Relaxed point defects in Ca6ThO8 (Fm-3m)

Each is one defect in a periodic cell, named by the atoms that it adds and removes. Nearby atoms may have rearranged, and its site needn't be the most stable one. Unless it was free, the lattice is the bulk crystal's, which may come from another functional.

One O vacancy (Ca24O31Th4, charge +2), loosely relaxed in r2SCAN:
59
Lattice="0 9.7574 0 -9.7574 0 0 0 0 9.7574" pbc="T T T"
O -2.089 0.001 0.002
O -9.732 2.237 0.001
Ca -2.39 2.469 0.001
O -4.943 2.587 0.002
Ca -7.42 2.688 0
O -7.162 4.881 0.001
Th -4.821 4.88 -0.001
O -2.556 4.88 0.002
Ca -7.419 7.073 0
O -4.942 7.173 0
Ca -2.39 7.292 0.001
O -9.731 7.524 0.002
O -9.731 0.002 2.236
O -4.893 4.882 2.263
O -7.35 2.401 2.398
Ca -4.894 2.387 2.385
O -2.441 2.427 2.427
O -2.44 7.335 2.425
O -7.349 7.36 2.399
Ca -4.893 7.378 2.384
Ca -2.387 0.002 2.473
Ca -0.019 2.47 2.468
Ca -7.255 4.88 2.508
Ca -2.469 4.881 2.471
Ca -0.018 7.291 2.469
O -4.945 0.004 2.593
O -9.73 4.88 2.598
Ca -7.418 0.002 2.687
O -7.162 0.001 4.879
Th -4.822 0.001 4.878
O -2.556 0.001 4.881
O -4.894 2.268 4.88
Ca -7.257 2.507 4.879
Ca -2.471 2.474 4.88
O -9.731 2.595 4.88
O -7.451 4.88 4.881
O -2.292 4.88 4.879
Th -0.016 4.881 4.878
O -9.73 7.166 4.88
Ca -7.257 7.253 4.879
Ca -2.471 7.287 4.879
O -4.894 7.492 4.88
Ca -7.419 0.002 7.071
O -9.732 4.88 7.159
O -4.946 9.756 7.164
Ca -2.389 0.001 7.291
O -2.441 2.426 7.333
Ca -0.019 2.469 7.291
Ca -7.258 4.88 7.252
Ca -2.471 4.88 7.289
O -2.442 7.334 7.333
Ca -0.02 7.292 7.292
O -7.35 2.401 7.36
Ca -4.894 2.383 7.375
O -7.351 7.361 7.36
Ca -4.894 7.372 7.373
O -9.732 0.001 7.518
O -4.895 4.878 7.494
Th -9.678 0.002 9.754

One O vacancy (Ca24O31Th4, charge +1, atomic moments summing to 0.3 μB), loosely relaxed in r2SCAN:
59
Lattice="0 9.7574 0 -9.7574 0 0 0 0 9.7574" pbc="T T T"
Th -9.73 0.001 0.004
O -9.742 2.256 0
Ca -2.414 2.46 0.002
Ca -7.381 2.593 0.001
O -4.901 2.595 -0.001
O -7.166 4.881 -0.001
Th -4.847 4.879 0.003
O -2.573 4.881 -0.001
Ca -7.382 7.167 0.003
Ca -2.415 7.3 0.002
O -9.743 7.503 0
O -9.741 0.002 2.255
O -4.887 4.88 2.272
O -7.332 2.434 2.434
Ca -4.887 2.399 2.394
O -2.438 2.434 2.434
O -7.333 7.326 2.434
O -2.438 7.329 2.434
Ca -4.887 7.364 2.393
Ca -2.411 0.003 2.46
Ca -0.007 2.462 2.458
Ca -7.272 4.881 2.49
Ca -2.467 4.881 2.459
Ca -0.008 7.301 2.459
Ca -7.382 0.002 2.59
O -4.901 0.002 2.604
O -9.749 4.881 2.603
O -7.166 0 4.876
Th -4.846 0.002 4.885
O -2.573 0.002 4.879
O -4.886 2.277 4.877
Ca -7.273 2.491 4.881
Ca -2.466 2.463 4.881
O -9.749 2.597 4.879
O -7.455 4.879 4.879
O -2.287 4.88 4.876
Th -0.003 4.88 4.884
O -9.749 7.164 4.877
Ca -7.274 7.268 4.881
Ca -2.466 7.297 4.882
O -4.887 7.483 4.878
Ca -7.382 0.002 7.162
O -4.903 0 7.16
O -9.749 4.88 7.16
Ca -2.416 0.002 7.297
O -7.332 2.433 7.328
O -2.438 2.434 7.328
Ca -0.007 2.461 7.298
Ca -7.274 4.88 7.266
Ca -2.465 4.881 7.294
O -7.333 7.327 7.328
O -2.438 7.327 7.328
Ca -0.007 7.299 7.297
Ca -4.887 2.395 7.36
Ca -4.888 7.362 7.36
O -9.743 0.002 7.507
O -4.887 4.879 7.489
O -2.197 0.003 9.756
O -4.901 7.164 9.755

One Ca vacancy (Ca23O32Th4, charge -2), loosely relaxed in r2SCAN:
59
Lattice="0 9.7574 0 -9.7574 0 0 0 0 9.7574" pbc="T T T"
O -7.46 0.016 0.011
O -2.287 0.018 0.015
Th -4.878 4.866 0.007
Ca -7.327 7.345 0.013
Ca -2.422 7.346 0.015
Th -9.751 0.073 0.077
Ca -7.393 2.484 0.057
Ca -2.355 2.491 0.06
O -4.875 4.91 2.261
O -9.756 9.56 2.304
O -7.164 2.438 2.435
Ca -4.878 2.438 2.434
O -2.592 2.438 2.439
Ca -7.402 4.816 2.386
Ca -2.36 4.819 2.39
Ca -9.752 7.315 2.434
O -7.292 7.314 2.433
Ca -4.877 7.318 2.434
O -2.459 7.318 2.435
Ca -7.395 0.059 2.483
Ca -2.351 0.06 2.486
O 0.001 5.07 2.569
O -4.883 9.723 2.612
Ca -7.397 2.392 4.815
Ca -2.358 2.389 4.815
Th -9.753 4.805 4.795
Th -4.875 0.007 4.865
O -4.876 2.267 4.907
O -7.463 4.859 4.858
O -2.288 4.86 4.856
O -9.755 7.124 4.911
Ca -7.329 7.289 4.854
Ca -2.424 7.29 4.856
O -4.876 7.469 4.889
O -7.174 9.738 4.892
O -2.578 9.738 4.895
O -9.756 2.57 5.069
O -9.755 4.914 7.112
O -4.876 9.741 7.155
Ca -7.328 0.016 7.339
Ca -2.424 0.016 7.342
Ca -9.753 2.438 7.313
O -7.292 2.437 7.314
Ca -4.873 2.44 7.313
O -2.456 2.438 7.317
Ca -7.329 4.858 7.289
Ca -2.421 4.859 7.289
Ca -9.753 7.318 7.313
O -7.299 7.316 7.312
Ca -4.874 7.317 7.312
O -2.45 7.316 7.314
O -4.875 4.893 7.473
O -9.755 9.72 7.516
O -9.755 2.306 9.558
O -4.878 2.608 9.721
O -7.175 4.896 9.732
O -2.58 4.898 9.734
O -4.876 7.162 9.736
O -9.754 7.51 9.715

One Ca vacancy (Ca23O32Th4, charge -1, atomic moments summing to 0.9 μB), loosely relaxed in r2SCAN:
59
Lattice="0 9.7574 0 -9.7574 0 0 0 0 9.7574" pbc="T T T"
O -7.477 0.021 0.019
O -2.278 0.02 0.018
Ca -7.308 7.349 0.011
Ca -2.441 7.349 0.012
Th 0.001 0.094 0.089
Ca -7.357 2.477 0.058
Ca -2.392 2.477 0.06
O -4.876 4.91 2.251
O -9.754 9.565 2.291
O -7.154 2.439 2.435
Ca -4.879 2.438 2.436
O -2.603 2.438 2.438
Ca -7.362 4.815 2.393
Ca -2.394 4.816 2.398
Ca -9.754 7.315 2.434
O -7.302 7.316 2.434
Ca -4.876 7.317 2.434
O -2.45 7.318 2.435
Ca -7.359 0.061 2.477
Ca -2.389 0.062 2.477
O -9.756 5.066 2.579
O -4.877 9.723 2.619
Ca -7.359 2.398 4.813
Ca -2.393 2.4 4.814
Th -0.002 4.782 4.781
O -4.876 2.259 4.907
O -7.478 4.854 4.853
O -2.28 4.856 4.854
O -9.754 7.086 4.894
Ca -7.309 7.284 4.857
Ca -2.44 7.285 4.858
O -4.875 7.46 4.889
O -7.171 9.737 4.893
Th -4.877 9.75 4.883
O -2.582 9.74 4.894
O -9.755 2.58 5.064
O -9.754 4.898 7.083
O -4.875 9.741 7.168
Ca -7.309 0.015 7.346
Ca -2.44 0.015 7.347
Ca -9.754 2.438 7.314
O -7.301 2.438 7.314
Ca -4.875 2.438 7.314
O -2.449 2.439 7.315
Ca -7.31 4.861 7.282
Ca -2.439 4.861 7.284
Ca -9.753 7.317 7.312
O -7.31 7.317 7.312
Ca -4.874 7.315 7.312
O -2.44 7.317 7.314
O -4.874 4.891 7.46
O -9.754 9.735 7.545
O -9.754 2.296 9.564
O -4.876 2.618 9.721
O -7.172 4.895 9.734
Th -4.877 4.886 9.745
O -2.582 4.895 9.738
O -4.875 7.175 9.737
O -9.753 7.548 9.731

One Th vacancy (Ca24O32Th3, charge -4), loosely relaxed in r2SCAN:
59
Lattice="0 9.7574 0 -9.7574 0 0 0 0 9.7574" pbc="T T T"
O -7.292 -0.001 0.001
Ca -7.459 2.302 0.004
O -0.001 2.466 0
Th -4.88 4.878 0.006
Ca -7.458 7.458 0.002
Ca -2.304 7.458 0.001
Ca -7.462 0.001 2.305
Ca -2.302 0 2.297
Ca -0.002 2.298 2.301
O -4.879 4.88 2.28
Ca -0.007 7.451 2.297
O -7.318 2.442 2.442
Ca -4.879 2.386 2.381
O -2.441 2.44 2.44
Ca -7.372 4.879 2.383
Ca -2.387 4.879 2.383
O -7.32 7.318 2.44
O -2.445 7.318 2.441
Ca -4.882 7.374 2.383
O -0.002 9.755 2.452
O -4.871 0.002 2.604
O -0.001 4.881 2.605
Th -4.879 0.002 4.884
O -4.879 2.282 4.876
Ca -7.374 2.381 4.88
Ca -2.382 2.381 4.879
O 0.001 2.601 4.879
O -7.478 4.878 4.876
O -2.285 4.876 4.877
Th -0.004 4.88 4.883
O 0.001 7.156 4.877
Ca -7.377 7.375 4.879
Ca -2.38 7.374 4.881
O -4.879 7.477 4.878
O -7.157 9.756 4.869
O -2.603 9.756 4.886
O -9.755 4.882 7.158
O -4.883 9.755 7.16
O 0.001 0 7.306
O -7.32 2.438 7.32
O -2.443 2.442 7.318
O -7.316 7.316 7.32
O -2.441 7.318 7.321
Ca -4.881 2.382 7.369
Ca -7.373 4.877 7.372
Ca -2.38 4.88 7.37
Ca -4.879 7.369 7.368
Ca -2.302 0.002 7.452
Ca -0.002 2.298 7.456
O -4.878 4.877 7.485
Ca -0.001 7.455 7.455
Ca -7.457 9.756 7.458
O -2.47 0 9.755
Ca -2.302 2.303 9.756
O -4.878 2.596 9.755
O -7.16 4.875 9.755
O -2.6 4.872 9.755
O -4.874 7.161 9.755
O -0.001 7.291 9.755

One Th vacancy (Ca24O32Th3, charge -3, atomic moments summing to 0.8 μB), loosely relaxed in r2SCAN:
59
Lattice="0 9.7574 0 -9.7574 0 0 0 0 9.7574" pbc="T T T"
O -7.315 0 -0.001
Ca -7.434 2.324 0.001
Ca -2.325 2.324 0.001
O 0 2.442 0
O -4.88 2.598 0.001
Th -4.88 4.879 0.004
O -2.599 4.878 0
O -0.002 7.313 0
Ca -7.434 7.433 0
Ca -2.327 7.433 0
O -2.445 9.756 0
Ca -7.436 0 2.325
Ca -2.326 0 2.323
Ca -0.002 2.322 2.324
O -4.88 4.879 2.282
Ca -0.003 7.432 2.323
O -7.319 2.44 2.442
Ca -4.88 2.397 2.397
O -2.441 2.441 2.442
Ca -7.361 4.879 2.395
Ca -2.399 4.879 2.396
O -7.318 7.317 2.44
O -2.443 7.317 2.441
Ca -4.88 7.36 2.394
O -0.002 9.755 2.445
O -4.876 0 2.602
O -0.001 4.88 2.602
Th -4.88 0.001 4.881
O -2.599 0 4.881
O -4.879 2.284 4.878
Ca -7.362 2.394 4.88
Ca -2.396 2.395 4.88
O 0 2.597 4.881
O -7.476 4.878 4.877
O -2.285 4.878 4.877
Th -0.002 4.879 4.881
O 0 7.16 4.876
Ca -7.362 7.361 4.878
Ca -2.395 7.361 4.879
O -4.879 7.475 4.877
O -7.162 9.756 4.876
O 0 4.878 7.158
O -4.882 9.756 7.158
O 0 0.001 7.313
O -7.317 2.44 7.318
O -2.442 2.44 7.318
O -7.318 7.316 7.317
O -2.441 7.317 7.317
Ca -7.433 0 7.434
Ca -2.325 0 7.432
Ca -0.001 2.324 7.433
Ca -4.88 2.395 7.36
Ca -7.361 4.878 7.359
Ca -2.395 4.878 7.36
Ca -4.88 7.359 7.357
Ca -0.001 7.433 7.432
O -4.879 4.878 7.481
O -7.162 4.877 9.755
O -4.877 7.161 9.754

One interstitial O atom (Ca24O33Th4, charge -2), loosely relaxed in r2SCAN:
61
Lattice="0 9.7574 0 -9.7574 0 0 0 0 9.7574" pbc="T T T"
Th -4.886 4.885 0
Th -0.102 0.093 0.09
O -1.378 1.379 1.373
O -4.958 4.959 2.27
O -9.459 9.456 2.343
O -7.315 2.45 2.446
Ca -7.331 4.884 2.417
Ca -9.726 7.272 2.389
O -7.258 7.258 2.435
Ca -4.884 7.336 2.414
O -2.451 7.315 2.448
Ca -7.274 9.726 2.391
Ca -9.722 2.477 2.47
Ca -4.921 2.493 2.491
Ca -2.5 4.923 2.497
Ca -2.465 9.72 2.477
O -9.753 4.875 2.6
O -4.872 9.754 2.601
O -2.797 2.797 2.797
Th -4.888 0.005 4.882
Ca -7.332 2.421 4.88
Ca -2.499 2.499 4.922
O -9.754 2.599 4.871
O -7.476 4.881 4.878
Th -0.003 4.884 4.882
O -9.741 7.154 4.891
Ca -7.33 7.33 4.864
Ca -2.421 7.332 4.881
O -4.881 7.478 4.878
O -7.156 9.741 4.89
O -2.601 9.755 4.875
O -4.959 2.277 4.956
O -2.277 4.959 4.956
O -9.742 4.896 7.148
O -4.895 9.741 7.148
Ca -9.726 2.394 7.268
O -7.258 2.438 7.253
Ca -4.886 2.419 7.33
O -2.451 2.451 7.312
Ca -7.333 4.866 7.327
Ca -2.422 4.885 7.329
Ca -9.754 7.349 7.343
O -7.31 7.309 7.305
Ca -4.868 7.331 7.328
O -2.439 7.256 7.252
Ca -2.391 9.725 7.271
Ca -7.345 9.752 7.341
O -4.882 4.881 7.477
O -9.737 9.741 7.464
O -9.455 2.346 9.452
O -2.347 9.454 9.452
Ca -7.271 2.393 9.722
Ca -2.471 2.478 9.716
O -7.155 4.895 9.738
O -4.894 7.154 9.737
Ca -7.345 7.347 9.749
Ca -2.39 7.273 9.722
O -9.737 7.463 9.737
O -7.468 9.74 9.737
O -4.872 2.599 9.752
O -2.6 4.875 9.752

One interstitial O atom (Ca24O33Th4, charge -1, atomic moments summing to 0.9 μB), loosely relaxed in r2SCAN:
61
Lattice="0 9.7574 0 -9.7574 0 0 0 0 9.7574" pbc="T T T"
Th -4.886 4.891 0.001
Th -0.097 0.102 0.096
O -1.531 1.527 1.527
O -4.911 4.911 2.276
O -9.514 9.509 2.327
O -7.287 2.442 2.438
Ca -4.929 2.447 2.445
Ca -7.3 4.89 2.433
Ca -2.453 4.933 2.449
Ca -9.715 7.277 2.405
O -7.266 7.268 2.439
Ca -4.888 7.302 2.431
O -2.441 7.288 2.438
Ca -7.283 9.718 2.405
Ca -9.641 2.488 2.485
Ca -2.485 9.638 2.491
O -9.736 4.866 2.599
O -4.867 9.736 2.599
O -2.719 2.724 2.718
Th -4.887 0.007 4.886
O -4.911 2.286 4.906
Ca -7.3 2.436 4.885
Ca -2.453 2.452 4.928
O -9.738 2.599 4.865
O -7.474 4.881 4.879
O -2.284 4.911 4.908
Th -0.002 4.89 4.884
O -9.751 7.16 4.891
Ca -7.334 7.33 4.876
Ca -2.438 7.3 4.886
O -4.884 7.477 4.88
O -7.159 9.748 4.89
O -2.597 9.737 4.867
O -9.75 4.895 7.151
O -4.897 9.748 7.152
Ca -9.717 2.408 7.278
O -7.267 2.445 7.264
Ca -4.889 2.434 7.297
O -2.441 2.443 7.285
Ca -7.333 4.882 7.328
Ca -2.437 4.891 7.298
O -7.315 7.316 7.31
Ca -4.881 7.331 7.329
O -2.443 7.268 7.264
Ca -9.754 7.351 7.346
Ca -2.409 9.718 7.277
Ca -7.353 9.756 7.346
O -4.883 4.881 7.476
O -9.748 9.747 7.506
O -9.514 2.335 9.509
O -2.329 9.51 9.507
Ca -2.487 2.489 9.638
Ca -7.283 2.406 9.714
O -4.868 2.598 9.734
O -7.156 4.893 9.745
O -2.596 4.867 9.734
O -4.896 7.16 9.744
Ca -7.35 7.349 9.749
Ca -2.409 7.278 9.713
O -9.747 7.505 9.745
O -7.502 9.746 9.744

One interstitial Th atom (Ca24O32Th5, charge +4), loosely relaxed in r2SCAN:
61
Lattice="0 9.7574 0 -9.7574 0 0 0 0 9.7574" pbc="T T T"
O -7.46 0.001 -0.001
O -9.754 0 2.289
Ca -4.876 2.304 2.303
Ca -7.453 4.882 2.302
Ca -2.305 4.878 2.3
Ca -4.879 7.455 2.303
Ca -7.345 0.002 2.408
Ca -2.405 -0.001 2.406
Ca -9.754 2.408 2.405
O -7.317 2.439 2.433
O -2.432 2.438 2.432
Ca -9.754 7.348 2.406
O -7.318 7.323 2.432
O -2.433 7.324 2.434
O -4.881 4.88 2.496
O -4.876 0.001 2.635
O -0.001 4.879 2.637
Th -4.88 0.001 4.873
O -2.64 0 4.875
Ca -7.451 2.302 4.878
Ca -2.302 2.304 4.874
O -4.875 2.499 4.876
O -9.755 2.641 4.875
Th -9.754 4.881 4.877
O -7.258 4.878 4.875
Th -4.877 4.884 4.879
O -2.495 4.88 4.873
O -9.755 7.119 4.876
O -4.879 7.263 4.879
Ca -7.449 7.451 4.875
Ca -2.301 7.451 4.877
O -7.117 9.756 4.878
O -4.878 0 7.113
O 0 4.881 7.117
Ca -7.347 0.002 7.349
Ca -2.406 0.001 7.346
Ca -9.756 2.41 7.346
O -7.32 2.438 7.319
O -2.435 2.439 7.315
O -4.878 4.878 7.26
O -7.32 7.323 7.32
O -2.435 7.324 7.319
Ca -9.756 7.35 7.347
Ca -7.453 4.878 7.45
Ca -2.305 4.881 7.45
O 0.001 0.002 7.465
Ca -4.876 2.305 7.452
Ca -4.873 7.452 7.451
O -2.296 0.002 9.755
Th 0 0.001 9.756
O -9.756 2.297 9.754
Ca -7.347 2.409 9.755
Ca -2.407 2.41 9.754
O -4.877 2.64 9.756
O -7.115 4.879 9.754
Th -4.873 4.879 9.756
O -2.637 4.88 9.754
O -4.876 7.118 9.756
Ca -7.347 7.35 9.755
Ca -2.407 7.35 9.755
O -9.755 7.461 9.756

One interstitial Th atom (Ca24O32Th5, charge +3, atomic moments summing to 0.5 μB), loosely relaxed in r2SCAN:
61
Lattice="0 9.7574 0 -9.7574 0 0 0 0 9.7574" pbc="T T T"
O -2.293 -0.001 0.001
O -2.63 4.876 0.006
O -4.881 7.126 0.006
O 0 7.463 0.003
Ca -4.875 2.313 2.314
Ca -7.447 4.879 2.314
Ca -2.312 4.879 2.32
Ca -4.875 7.448 2.319
O -0.001 9.754 2.285
Ca -7.351 0.002 2.422
Ca -2.402 0.001 2.423
Ca -9.753 2.404 2.421
O -7.316 2.44 2.428
O -2.436 2.436 2.429
O -7.319 7.319 2.43
O -2.434 7.321 2.428
Ca -9.754 7.352 2.424
O -4.887 4.872 2.487
O -0.004 4.865 2.626
O -4.89 9.754 2.626
O -7.141 0.004 4.862
O -2.613 0.003 4.889
Ca -7.416 2.343 4.878
Ca -2.327 2.333 4.875
O -4.873 2.474 4.869
O -9.754 2.615 4.862
Th -9.756 4.878 4.876
O -7.278 4.886 4.869
Th -4.879 4.866 4.868
O -2.478 4.879 4.888
O -9.756 7.143 4.89
O -4.88 7.274 4.888
Ca -7.427 7.433 4.876
Ca -2.336 7.423 4.87
Th -4.877 9.755 4.876
O -4.864 0.01 7.127
O -9.749 4.895 7.127
O -7.319 2.437 7.322
O -2.434 2.439 7.321
Ca 0.001 2.408 7.328
O -4.865 4.894 7.259
O -7.317 7.321 7.321
O -2.439 7.317 7.321
Ca 0 7.356 7.331
Ca -7.351 9.756 7.329
Ca -2.402 9.756 7.33
Ca -4.877 2.317 7.437
Ca -7.442 4.877 7.437
Ca -2.304 4.876 7.445
Ca -4.879 7.455 7.446
O -9.753 0.006 7.469
O -9.754 2.294 9.749
O -7.462 0.003 9.751
Th 0.001 -0.001 9.756
Ca -7.349 2.408 9.756
Ca -2.405 2.408 9.754
O -4.873 2.633 9.751
O -7.123 4.884 9.751
Th -4.876 4.878 9.754
Ca -7.35 7.352 9.754
Ca -2.405 7.352 9.751

O in place of one Ca atom (Ca23O33Th4, charge -2), loosely relaxed in r2SCAN:
60
Lattice="0 9.7574 0 -9.7574 0 0 0 0 9.7574" pbc="T T T"
Ca -7.362 7.29 0.029
Ca -2.391 7.29 0.033
O -7.467 9.733 0.005
O -2.293 9.733 0.007
Th -0.001 0.066 0.065
Ca -7.395 2.445 0.057
Ca -2.368 2.442 0.054
O -4.868 4.871 2.255
O -9.753 9.648 2.307
Ca -7.334 0.038 2.437
Ca -2.407 0.044 2.449
O -7.114 2.367 2.424
O -2.629 2.376 2.424
Ca -7.427 4.746 2.381
Ca -2.349 4.743 2.384
O -0.022 5.332 2.37
O -7.298 7.31 2.449
Ca -4.876 7.277 2.441
Ca -4.875 2.438 2.467
O -2.457 7.315 2.451
O -9.688 3.87 2.559
Ca -0.001 7.477 2.556
O -4.871 9.677 2.615
Ca -7.456 2.328 4.783
Ca -2.315 2.334 4.798
O -7.495 4.836 4.844
O -2.275 4.827 4.838
Th -0.008 4.778 4.793
O -4.872 2.232 4.905
O -0.001 7.117 4.907
Ca -7.309 7.263 4.863
Ca -2.45 7.261 4.864
O -4.879 7.434 4.902
O -7.178 9.701 4.889
Th -4.882 9.733 4.873
O -2.584 9.699 4.897
O -0.004 2.563 5.125
O 0 4.887 7.092
O -4.88 9.713 7.161
O -7.298 2.409 7.308
Ca -4.883 2.412 7.299
O -2.465 2.408 7.31
Ca -0.002 2.421 7.334
Ca -7.321 4.826 7.281
Ca -2.436 4.826 7.282
O -7.308 7.278 7.316
Ca -4.881 7.304 7.341
O -2.453 7.276 7.317
Ca -0.001 7.297 7.32
Ca -7.337 9.739 7.342
Ca -2.423 9.737 7.346
O -4.879 4.87 7.459
O -0.001 9.692 7.507
O -0.003 2.27 9.546
O -4.877 2.593 9.706
Th -4.882 4.844 9.748
O -7.183 4.856 9.743
O -2.581 4.855 9.742
O -9.756 7.507 9.731
O -4.878 7.133 9.753

O in place of one Ca atom (Ca23O33Th4, charge -4), loosely relaxed in r2SCAN:
60
Lattice="0 9.7574 0 -9.7574 0 0 0 0 9.7574" pbc="T T T"
O -2.282 0.007 0.001
Ca -2.376 7.318 0.038
Th -9.738 0.094 0.093
Ca -2.428 2.453 0.069
Ca -7.89 4.583 2.099
O -6.897 2.19 2.175
O -4.742 4.937 2.239
O -9.756 9.7 2.305
Ca -7.188 9.735 2.303
Ca -2.425 0.073 2.447
O -2.637 2.425 2.422
Ca -2.337 4.834 2.351
O -7.301 7.329 2.369
O -2.512 7.41 2.441
O -0.228 5.433 2.461
Ca -4.885 7.252 2.453
Ca -9.74 7.519 2.619
O -4.827 9.618 2.622
Ca -4.859 2.667 2.662
O -9.049 3.22 3.229
Ca -7.875 2.119 4.605
Th -9.736 4.688 4.68
Ca -2.335 2.355 4.83
O -2.312 4.849 4.845
Ca -7.319 7.21 4.823
O -7.206 9.634 4.818
O -4.747 2.246 4.931
O -0.007 7.138 4.932
Ca -2.432 7.257 4.852
O -4.869 7.455 4.907
Th -4.907 9.748 4.865
O -2.609 9.703 4.902
O -7.476 4.955 4.954
O -0.229 2.472 5.441
O -0.008 4.942 7.13
O -4.892 9.735 7.145
Ca -4.882 2.458 7.246
Ca -7.315 4.83 7.204
Ca -2.374 0.042 7.313
O -7.3 2.372 7.319
Ca -2.434 4.858 7.252
O -7.298 7.31 7.306
Ca -4.88 7.341 7.336
O -2.461 7.32 7.316
Ca -0.003 7.29 7.285
Ca -7.397 9.733 7.265
O -2.511 2.445 7.407
Ca -9.741 2.637 7.521
O -4.867 4.912 7.453
O -0.002 9.703 7.542
O -4.823 2.624 9.61
O -7.205 4.82 9.621
O -9.749 2.31 9.7
Ca -7.177 2.299 9.721
Th -4.904 4.87 9.746
O -2.607 4.906 9.698
O -4.893 7.153 9.729
Ca -7.396 7.272 9.733
O -0.003 7.543 9.703
O -7.434 9.677 9.674

O in place of one Ca atom (Ca23O33Th4, charge -1, atomic moments summing to 0.9 μB), loosely relaxed in r2SCAN:
60
Lattice="0 9.7574 0 -9.7574 0 0 0 0 9.7574" pbc="T T T"
Ca -7.333 7.304 0.034
Ca -2.426 7.302 0.035
O 0.001 7.547 0.012
O -7.479 9.737 0.014
O -2.277 9.738 0.016
Th -9.756 0.084 0.09
Ca -7.343 2.43 0.058
Ca -2.424 2.426 0.055
O -4.871 4.869 2.254
O -0.023 5.296 2.295
O -9.749 9.617 2.298
Ca -7.309 0.029 2.441
Ca -2.442 0.032 2.449
O -7.113 2.365 2.425
O -2.629 2.373 2.43
Ca -2.4 4.749 2.385
Ca -7.369 4.751 2.38
Ca -4.878 7.276 2.447
Ca -4.873 2.433 2.471
O -9.687 3.864 2.499
O -7.302 7.3 2.455
O -2.456 7.305 2.453
Ca 0 7.452 2.538
O -4.873 9.675 2.615
Ca -7.413 2.346 4.796
Ca -2.352 2.346 4.808
O -7.502 4.835 4.832
O -2.258 4.829 4.83
Th -0.002 4.773 4.786
O -4.879 2.242 4.908
O -0.005 7.071 4.9
Ca -7.291 7.261 4.868
Ca -2.467 7.26 4.868
O -4.879 7.44 4.906
O -7.18 9.712 4.891
Th -4.879 9.739 4.881
O -2.578 9.706 4.898
O -0.001 2.579 5.094
O -0.002 4.884 7.079
O -4.882 9.714 7.167
O -7.307 2.411 7.32
Ca -4.882 2.423 7.293
O -2.456 2.41 7.317
Ca -0.002 2.43 7.316
Ca -7.324 4.83 7.278
Ca -2.436 4.83 7.282
O -7.319 7.282 7.324
Ca -4.88 7.302 7.339
O -2.442 7.28 7.327
Ca -0.002 7.299 7.313
Ca -7.322 9.743 7.346
Ca -2.439 9.741 7.348
O -4.88 4.874 7.459
O -0.002 9.699 7.548
O -0.007 2.271 9.567
O -4.879 2.586 9.707
Th -4.88 4.847 9.743
O -2.577 4.849 9.744
O -7.185 4.852 9.743
O -4.88 7.139 9.755

O in place of one Ca atom (Ca23O33Th4, charge -3, atomic moments summing to 0.9 μB), loosely relaxed in r2SCAN:
60
Lattice="0 9.7574 0 -9.7574 0 0 0 0 9.7574" pbc="T T T"
O -2.302 0.011 0.006
Ca -7.347 2.414 0.037
Ca -2.418 7.336 0.015
Th -0.015 0.065 0.063
Ca -2.388 2.477 0.074
O -4.852 4.914 2.242
O -6.929 2.263 2.284
Ca -7.579 4.771 2.284
O -0.006 9.607 2.283
Ca -7.336 0.02 2.405
O -2.599 2.445 2.443
Ca -2.367 4.848 2.377
O -7.317 7.312 2.403
Ca -4.896 7.29 2.428
O -2.505 7.369 2.432
Ca -2.386 0.078 2.474
Ca -4.82 2.543 2.539
O -0.175 5.292 2.528
Ca -0.025 7.417 2.515
O -4.852 9.677 2.612
O -8.774 3.059 3.012
Ca -7.6 2.282 4.737
Th -9.742 4.694 4.689
Ca -2.367 2.381 4.844
O -2.29 4.851 4.847
Ca -7.35 7.253 4.844
Ca -2.425 7.262 4.848
O -4.847 2.249 4.909
O -7.476 4.935 4.929
O -0.011 7.089 4.9
O -4.885 7.454 4.884
O -7.204 9.697 4.859
Th -4.9 9.745 4.861
O -2.603 9.716 4.904
O -0.17 2.53 5.286
O -0.011 4.905 7.082
O -4.899 9.725 7.148
Ca -7.348 4.845 7.246
Ca -2.416 0.022 7.331
O -7.32 2.408 7.313
Ca -4.9 2.432 7.287
Ca -2.424 4.851 7.257
O -7.319 7.313 7.309
Ca -4.893 7.308 7.301
O -2.468 7.31 7.305
Ca -0.02 7.278 7.274
Ca -7.376 9.751 7.308
O -2.505 2.437 7.366
Ca -0.023 2.52 7.413
O -4.885 4.888 7.446
O -0.016 9.701 7.507
O -0.009 2.284 9.605
O -4.858 2.617 9.68
O -7.204 4.866 9.693
Th -4.9 4.865 9.736
O -2.604 4.907 9.712
O -4.9 7.153 9.719
Ca -7.376 7.313 9.74
O -0.017 7.509 9.697
O -7.473 9.724 9.723

O in place of one Th atom (Ca24O33Th3, charge -2), loosely relaxed in r2SCAN:
60
Lattice="0 9.7574 0 -9.7574 0 0 0 0 9.7574" pbc="T T T"
Ca -7.267 2.247 0.002
Ca -2.494 2.249 0.002
O -4.882 2.593 0.022
O -7.17 4.786 0.005
O -2.59 4.78 0.008
O -0.001 7.307 0.007
O -0.002 2.001 0.243
O -0.012 0.521 0.557
O -9.756 0.234 2.043
Ca -7.268 0.008 2.248
Ca -2.493 0.01 2.246
Ca -0.002 7.307 2.242
O -4.88 4.894 2.28
O -7.31 2.456 2.448
O -2.446 2.455 2.45
Ca -7.333 4.891 2.406
Ca -2.428 4.891 2.407
O -7.327 7.332 2.411
Ca -4.879 7.339 2.391
O -2.432 7.332 2.412
Ca -4.878 2.48 2.475
Ca 0.001 2.518 2.513
O -4.88 0.028 2.59
O -0.002 4.873 2.614
O -7.172 0.01 4.777
O -2.591 0.011 4.784
O -0.002 7.192 4.773
O -4.881 7.474 4.846
O -4.88 2.297 4.889
Ca -7.332 2.411 4.884
Ca -2.428 2.411 4.884
O -0.001 2.603 4.872
Th -9.749 4.925 4.925
O -7.485 4.871 4.867
O -2.262 4.87 4.867
Ca -7.372 7.381 4.851
Ca -2.392 7.384 4.852
Th -4.881 9.752 4.867
O -4.883 9.748 7.118
O -0.001 4.788 7.189
O -0.002 0.006 7.324
Ca 0 2.24 7.292
O -7.33 2.415 7.327
Ca -4.88 2.399 7.331
O -2.429 2.417 7.326
O -7.323 7.295 7.289
Ca -4.878 7.333 7.328
O -2.433 7.295 7.289
Ca -7.369 4.857 7.379
Ca -2.389 4.858 7.383
Ca -7.405 9.732 7.446
Ca -2.355 9.733 7.443
O -4.88 4.85 7.465
Ca 0 7.483 7.488
Th -4.88 4.878 9.738
O -4.878 7.128 9.742
Ca -7.411 7.448 9.729
Ca -2.351 7.452 9.73
O -7.146 9.729 9.723
O -2.631 9.728 9.721
